Relaxed surfaces of NaClTe2Hf8Si8As4Cu4Se2 (I4/mmm)

Miller indices refer to the conventional cell with roughly a = 3.6 Å, c = 82.4 Å. A slab's termination, or an adsorbate's site, needn't be the most stable one. Unless it was free, the lattice is the bulk crystal's, which may come from another functional.

A (112) slab (20 As, 5 Cl, 20 Cu, 40 Hf, 5 Na, 10 Se, 40 Si and 10 Te atoms), relaxed in r2SCAN+rVV10 with the first 55 atoms held:
150
Lattice="5.1297 0 0 0 41.1118 0 0 0 27.5851" pbc="T T F"
As 0 12.97 11.507
Si 1.282 33.915 11.531
Si 3.847 33.915 11.531
Hf 2.565 13.935 11.568
Hf 0 18.141 11.83
Se 2.565 19.146 11.893
Se 0 21.166 12.019
Hf 2.565 22.171 12.082
Hf 0 26.377 12.345
Si 1.282 6.397 12.381
Si 3.847 6.397 12.381
As 2.565 27.341 12.406
As 0 30.768 12.62
Cu 1.282 11.177 12.68
Cu 3.847 11.177 12.68
Hf 2.565 31.721 12.679
Hf 0 35.914 12.941
Si 1.282 15.956 12.979
Si 3.847 15.956 12.979
Te 2.565 37.313 13.029
Cl 0 40.632 13.236
Na 2.565 40.632 13.236
Te 2.565 2.838 13.444
Hf 0 4.238 13.531
Si 1.282 24.196 13.494
Si 3.847 24.196 13.494
Hf 2.565 8.431 13.793
Cu 1.282 28.974 13.793
Cu 3.847 28.974 13.793
As 0 9.384 13.853
As 2.565 12.81 14.067
Hf 0 13.775 14.127
Si 1.282 33.755 14.091
Si 3.847 33.755 14.091
Hf 2.565 17.981 14.39
Se 0 18.986 14.453
Se 2.565 21.006 14.579
Hf 0 22.011 14.642
Si 1.282 6.237 14.941
Si 3.847 6.237 14.941
Hf 2.565 26.217 14.905
As 0 27.181 14.965
Cu 1.282 11.017 15.24
Cu 3.847 11.017 15.24
As 2.565 30.608 15.18
Hf 0 31.561 15.239
Si 1.282 15.795 15.539
Si 3.847 15.795 15.539
Hf 2.565 35.754 15.501
Te 0 37.153 15.589
Na 0 40.472 15.796
Cl 2.565 40.472 15.796
Te 0 2.678 16.004
Si 1.282 24.036 16.054
Si 3.847 24.036 16.054
Te 2.565 36.959 7.247
As 0 31.058 7.383
Cl 0 0.559 7.812
Te 2.565 3.879 7.758
Hf 2.565 31.831 7.823
Na 2.565 0.348 7.94
Cu 1.269 11.405 7.861
Cu 3.86 11.405 7.861
Si 1.271 16.278 8.023
Si 3.858 16.278 8.023
Hf 0 36.103 8.041
As 0 9.439 8.29
Si 1.295 24.482 8.544
Si 3.835 24.482 8.544
Hf 0 4.623 8.643
As 2.565 13.243 8.607
Cu 1.266 29.362 8.677
Cu 3.864 29.362 8.677
Hf 2.565 8.866 8.872
Si 1.283 33.976 8.986
Si 3.846 33.976 8.986
Hf 0 14.081 9.06
Se 0 19.347 9.216
Se 2.565 21.289 9.335
Hf 2.565 18.349 9.366
Hf 0 22.262 9.604
As 0 27.48 9.551
Si 1.283 6.634 9.824
Si 3.847 6.634 9.824
Hf 2.565 26.541 9.821
Cu 1.295 11.348 10.216
Cu 3.835 11.348 10.216
As 2.565 30.837 10.156
Hf 0 31.821 10.166
Si 1.28 16.116 10.439
Si 3.85 16.116 10.439
Hf 2.565 36.025 10.356
Te 0 37.523 10.393
Cl 2.565 40.535 10.457
Na 0 40.839 10.476
Te 0 2.954 10.834
Hf 2.565 4.448 10.954
Si 1.288 24.355 10.956
Si 3.842 24.355 10.956
Cu 1.231 29.032 11.23
Cu 3.899 29.032 11.23
Hf 0 8.637 11.26
As 2.565 9.534 11.341
Hf 2.565 4.058 16.146
Hf 0 8.339 16.388
As 2.565 9.325 16.425
Cu 1.239 28.883 16.357
Cu 3.891 28.883 16.357
As 0 12.633 16.56
Si 1.285 33.56 16.623
Si 3.845 33.56 16.623
Hf 2.565 13.615 16.685
Hf 0 17.83 16.913
Se 2.565 18.893 16.956
Se 0 20.783 17.074
Hf 2.565 21.847 17.164
Hf 0 26.051 17.444
As 2.565 27.064 17.444
Si 1.283 6.139 17.457
Si 3.846 6.139 17.457
Hf 2.565 31.335 17.755
Cu 1.281 10.892 17.955
Cu 3.849 10.892 17.955
Hf 0 35.515 18.02
Si 1.274 15.667 18.148
Si 3.856 15.667 18.148
As 0 30.415 18.051
Te 2.565 36.804 18.33
Na 2.565 40.279 18.441
Hf 0 4.042 18.619
Cl 0 40.506 18.595
Si 1.287 23.838 18.653
Si 3.843 23.838 18.653
Te 2.565 2.755 18.834
Hf 2.565 8.209 18.825
Cu 1.258 28.515 18.913
Cu 3.872 28.515 18.913
Hf 0 13.372 18.977
Si 1.284 33.342 19.037
Si 3.845 33.342 19.037
As 0 9.107 19.165
Hf 2.565 17.812 19.229
As 2.565 12.561 19.308
Hf 0 21.577 19.462
Se 0 18.57 19.753
Hf 2.565 26.016 19.757
Si 1.278 6.077 19.883
Si 3.852 6.077 19.883
Se 2.565 20.754 19.888
As 0 26.8 20.209

A (116) slab (20 As, 5 Cl, 20 Cu, 40 Hf, 5 Na, 10 Se, 40 Si and 10 Te atoms), relaxed in r2SCAN+rVV10 with the first 50 atoms held:
150
Lattice="5.1297 0 0 0 41.7469 0 0 0 27.2316" pbc="T T F"
Te 2.565 1.85 11.708
As 2.565 30.142 11.794
Si 1.282 23.513 11.856
Si 3.847 23.513 11.856
Hf 0 3.228 11.966
Cu 1.282 10.219 11.972
Cu 3.847 10.219 11.972
Hf 0 17.235 11.983
Hf 0 31.08 11.97
Se 2.565 18.224 12.169
Se 0 20.213 12.542
Hf 2.565 7.357 12.741
Hf 2.565 21.203 12.727
Cu 1.282 28.218 12.738
Cu 3.847 28.218 12.738
Hf 2.565 35.21 12.745
As 0 8.296 12.916
Si 1.282 14.925 12.855
Si 3.847 14.925 12.855
Te 0 36.588 13.003
As 2.565 11.67 13.549
Hf 0 25.345 13.504
Si 1.282 5.039 13.611
Si 3.847 5.039 13.611
Si 1.282 32.926 13.621
Si 3.847 32.926 13.621
Na 0 39.856 13.616
Cl 2.565 39.856 13.616
Hf 0 12.62 13.727
As 2.565 26.295 13.682
Te 0 1.377 14.229
As 0 29.669 14.315
Si 1.282 23.04 14.377
Si 3.847 23.04 14.377
Hf 2.565 2.755 14.487
Cu 1.282 9.747 14.493
Cu 3.847 9.747 14.493
Hf 2.565 16.762 14.504
Hf 2.565 30.608 14.491
Se 0 17.752 14.69
Se 2.565 19.741 15.063
Hf 0 20.73 15.248
Hf 0 6.885 15.261
Cu 1.282 27.746 15.259
Cu 3.847 27.746 15.259
Hf 0 34.737 15.265
As 2.565 7.823 15.437
Si 1.282 14.452 15.376
Si 3.847 14.452 15.376
Te 2.565 36.115 15.524
Se 0 21.575 7.34
Te 0 36.891 7.285
As 0 9.195 7.74
Hf 2.565 8.41 8.011
Si 1.269 15.776 7.986
Si 3.86 15.776 7.986
Hf 2.565 22.219 7.951
Cu 1.302 28.964 7.979
Cu 3.828 28.964 7.979
Hf 2.565 35.983 7.993
As 2.565 26.953 8.132
Cl 2.565 40.813 8.173
As 2.565 12.616 8.318
Na 0 40.805 8.355
Si 1.304 6.005 8.627
Si 3.826 6.005 8.627
Si 1.254 33.729 8.641
Si 3.875 33.729 8.641
Hf 0 26.334 8.665
Hf 0 13.483 8.765
Te 0 2.511 9.02
As 0 30.668 8.995
Cu 1.282 10.714 9.282
Cu 3.848 10.714 9.282
Si 1.275 24.035 9.358
Si 3.855 24.035 9.358
Hf 2.565 3.741 9.482
Hf 2.565 17.641 9.548
Se 0 18.675 9.55
Hf 2.565 31.469 9.507
Se 2.565 20.604 9.924
Hf 0 7.877 10.224
Hf 0 21.645 10.213
Hf 0 35.637 10.207
Cu 1.273 28.68 10.317
Cu 3.857 28.68 10.317
Si 1.275 15.352 10.371
Si 3.854 15.352 10.371
As 2.565 8.816 10.486
Te 2.565 37.153 10.469
Cl 0 40.009 10.906
Na 2.565 40.451 10.894
As 0 12.056 11.005
Hf 2.565 25.853 11.016
Si 1.299 5.538 11.086
Si 3.831 5.538 11.086
Si 1.303 33.378 11.088
Si 3.827 33.378 11.088
Hf 2.565 13.034 11.163
As 0 26.753 11.2
As 0 11.212 16.032
Si 1.303 4.587 16.143
Si 3.827 4.587 16.143
Hf 2.565 24.931 16.068
Si 1.299 32.427 16.146
Si 3.831 32.427 16.146
Hf 2.565 12.112 16.216
As 0 25.909 16.226
Na 2.565 39.261 16.338
Cl 0 39.703 16.325
As 2.565 29.149 16.746
Te 2.565 0.812 16.762
Cu 1.273 9.285 16.915
Cu 3.857 9.285 16.915
Si 1.275 22.613 16.861
Si 3.854 22.613 16.861
Hf 0 2.328 17.025
Hf 0 16.32 17.019
Hf 0 30.088 17.008
Se 2.565 17.361 17.307
Hf 2.565 6.496 17.724
Se 0 19.29 17.682
Hf 2.565 20.324 17.684
Hf 2.565 34.224 17.749
Si 1.275 13.931 17.874
Si 3.855 13.931 17.874
Cu 1.282 27.251 17.949
Cu 3.848 27.251 17.949
As 0 7.297 18.236
Te 0 35.454 18.211
Hf 0 24.483 18.466
Si 1.254 4.236 18.591
Si 3.875 4.236 18.591
Hf 0 11.632 18.567
Si 1.304 31.96 18.604
Si 3.826 31.96 18.604
As 2.565 25.349 18.913
Na 0 38.907 18.877
As 2.565 11.012 19.099
Cl 2.565 38.899 19.059
Hf 2.565 1.982 19.239
Si 1.269 22.189 19.246
Si 3.86 22.189 19.246
Hf 2.565 29.555 19.221
Cu 1.302 9.001 19.253
Cu 3.828 9.001 19.253
Hf 2.565 15.746 19.281
As 0 28.77 19.492
Te 0 1.074 19.947
Se 0 16.391 19.891

A (110) slab (20 As, 5 Cl, 20 Cu, 40 Hf, 5 Na, 10 Se, 40 Si and 10 Te atoms), relaxed in r2SCAN+rVV10 with the first 48 atoms held:
150
Lattice="5.1297 0 0 -2.5648 41.0317 0 0 0 27.8242" pbc="T T F"
Na 0 0 12.63
Cl 2.565 0 12.63
Te 0 3.325 12.63
Hf 2.565 4.727 12.63
Hf 0 8.929 12.63
As 2.565 9.883 12.63
As 0 13.316 12.63
Hf 2.565 14.283 12.63
Hf 0 18.497 12.63
Se 2.565 19.504 12.63
Se 0 21.528 12.63
Hf 2.565 22.535 12.63
Hf 0 26.749 12.63
As 2.565 27.715 12.63
As 0 31.149 12.63
Hf 2.565 32.103 12.63
Hf 0 36.305 12.63
Te 2.565 37.707 12.63
Si 1.282 6.81 13.912
Si 3.847 6.81 13.912
Cu 1.282 11.6 13.912
Cu 3.847 11.6 13.912
Si 1.282 16.387 13.912
Si 3.847 16.387 13.912
Si -1.282 24.644 13.912
Si 1.282 24.644 13.912
Cu -1.282 29.432 13.912
Cu 1.282 29.432 13.912
Si -1.282 34.222 13.912
Si 1.282 34.222 13.912
Cl 0 0 15.195
Na 2.565 0 15.195
Te 2.565 3.325 15.195
Hf 0 4.727 15.195
Hf 2.565 8.929 15.195
As 0 9.883 15.195
As 2.565 13.316 15.195
Hf 0 14.283 15.195
Hf 2.565 18.497 15.195
Se 0 19.504 15.195
Se 2.565 21.528 15.195
Hf 0 22.535 15.195
Hf 2.565 26.749 15.195
As 0 27.715 15.195
As 2.565 31.149 15.195
Hf 0 32.103 15.195
Hf 2.565 36.305 15.195
Te 0 37.707 15.195
Te 2.565 36.846 6.915
As 2.565 27.625 7.383
Hf 0 26.874 7.819
Hf 0 36.157 7.813
Cu -1.298 29.301 8.746
Cu 1.298 29.301 8.746
Si -1.286 24.593 8.847
Si 1.286 24.593 8.847
Si 1.298 6.936 8.95
Si 3.832 6.936 8.95
Si -1.308 34.079 8.887
Si 1.308 34.079 8.887
Si 1.264 16.381 8.951
Si 3.865 16.381 8.951
Cu 1.276 11.59 9.073
Cu 3.854 11.59 9.073
As 0 9.68 9.644
As 2.565 13.471 9.683
Te 2.565 3.555 9.84
As 2.565 31.099 9.794
Cl 2.565 40.83 9.835
Se 0 19.529 9.94
Se 2.565 21.497 9.943
Na 2.565 0.282 9.987
Te 0 37.801 10.007
Hf 0 4.845 10.105
Hf 2.565 9.011 10.134
Hf 0 14.244 10.128
Hf 0 22.47 10.146
Hf 2.565 26.751 10.09
Hf 0 32.013 10.123
Hf 2.565 36.247 10.052
Hf 2.565 18.537 10.155
As 0 27.775 10.175
Si -1.272 24.635 11.337
Si 1.272 24.635 11.337
Si -1.26 34.191 11.348
Si 1.26 34.191 11.348
Si 1.28 6.848 11.385
Si 3.849 6.848 11.385
Cu 1.29 11.619 11.437
Cu 3.84 11.619 11.437
Si 1.283 16.387 11.372
Si 3.847 16.387 11.372
Cu -1.328 29.499 11.356
Cu 1.328 29.499 11.356
Si 1.275 6.84 16.472
Si 3.855 6.84 16.472
Cu 1.275 11.628 16.458
Cu 3.855 11.628 16.458
Si 1.285 16.387 16.49
Si 3.845 16.387 16.49
Si -1.274 24.646 16.507
Si 1.274 24.646 16.507
Cu -1.337 29.323 16.473
Cu 1.337 29.323 16.473
Si -1.267 34.191 16.48
Si 1.267 34.191 16.48
As 0 31.033 17.642
Hf 0 8.998 17.738
As 2.565 10.018 17.723
As 0 13.252 17.74
Hf 0 18.514 17.719
Se 2.565 19.564 17.695
Se 0 21.441 17.681
Hf 2.565 22.515 17.713
Hf 0 26.756 17.726
Hf 2.565 32.053 17.742
Hf 0 36.235 17.737
Te 0 3.28 17.817
Hf 2.565 4.783 17.765
Hf 2.565 14.294 17.772
Cl 2.565 0.341 17.898
As 2.565 27.685 18.027
Te 2.565 37.519 17.986
Na 2.565 40.82 17.993
Si 1.285 6.902 19.018
Si 3.844 6.902 19.018
Si -1.289 24.631 19.022
Si 1.289 24.631 19.022
Si -1.268 34.162 18.979
Si 1.268 34.162 18.979
Si 1.277 16.438 19.088
Si 3.853 16.438 19.088
Cu -1.295 29.483 19.071
Cu 1.295 29.483 19.071
Cu 1.285 11.646 19.308
Cu 3.845 11.646 19.308
Hf 2.565 18.65 20.035
Hf 0 22.432 19.999
Hf 0 31.883 20.01
Hf 0 4.828 20.079
Hf 2.565 9.083 20.073
Hf 0 14.231 20.077
As 2.565 31.145 20.448
Na 2.565 0.809 20.515
As 0 9.853 20.47
As 2.565 13.445 20.485
Se 0 19.433 20.506
Se 2.565 21.642 20.488
Cl 0 0.619 20.696
Te 2.565 4.1 20.973
